Relaxed structures from a DFT study of the gas-phase ligand exchange Ti(N(CH3)2)4 + Si2H6 → TiH(N(CH3)2)3 + CH3N(CH3)SiH2SiH3

They can include metastable forms and fragments. Learned potentials proposed many of the starting structures.

The products' complex (8 C, 30 H, 4 N, 2 Si and 1 Ti atoms, singlet), relaxed in ωB97X-D3(BJ):
45
pbc="F F F"
Ti 0.334 0.108 -0.124
C 2.865 -0.326 1.394
H 3.813 -0.546 0.864
H 2.758 0.763 1.48
H 2.955 -0.744 2.416
N 1.723 -0.889 0.698
C 1.817 -2.329 0.585
H 0.932 -2.747 0.08
H 2.707 -2.639 0.003
H 1.888 -2.813 1.579
C -0.475 0.735 -2.883
H -1.444 0.406 -3.31
H 0.207 0.939 -3.733
H -0.647 1.681 -2.351
N 0.083 -0.257 -1.986
C 0.455 -1.47 -2.678
H -0.416 -1.965 -3.155
H 0.914 -2.196 -1.991
H 1.192 -1.268 -3.481
C 0.64 3.16 0.357
H -0.242 3.06 1.001
H 0.403 3.886 -0.447
H 1.46 3.601 0.959
N 1.018 1.877 -0.187
C 2.171 1.986 -1.068
H 1.964 2.644 -1.934
H 2.462 0.999 -1.461
H 3.046 2.403 -0.532
C -1.931 -2.114 -0.399
H -2.151 -1.649 -1.369
H -1.192 -2.915 -0.558
H -2.858 -2.566 -0.005
N -1.401 -1.104 0.525
C -1.226 -1.669 1.874
H -2.197 -1.97 2.308
H -0.753 -0.925 2.528
H -0.576 -2.555 1.835
Si -2.43 0.393 0.613
H -2.26 1.244 -0.597
H -3.768 -0.274 0.338
H -0.715 0.976 1.054
Si -2.746 1.563 2.597
H -1.998 0.902 3.702
H -4.174 1.666 3.017
H -2.207 2.941 2.444
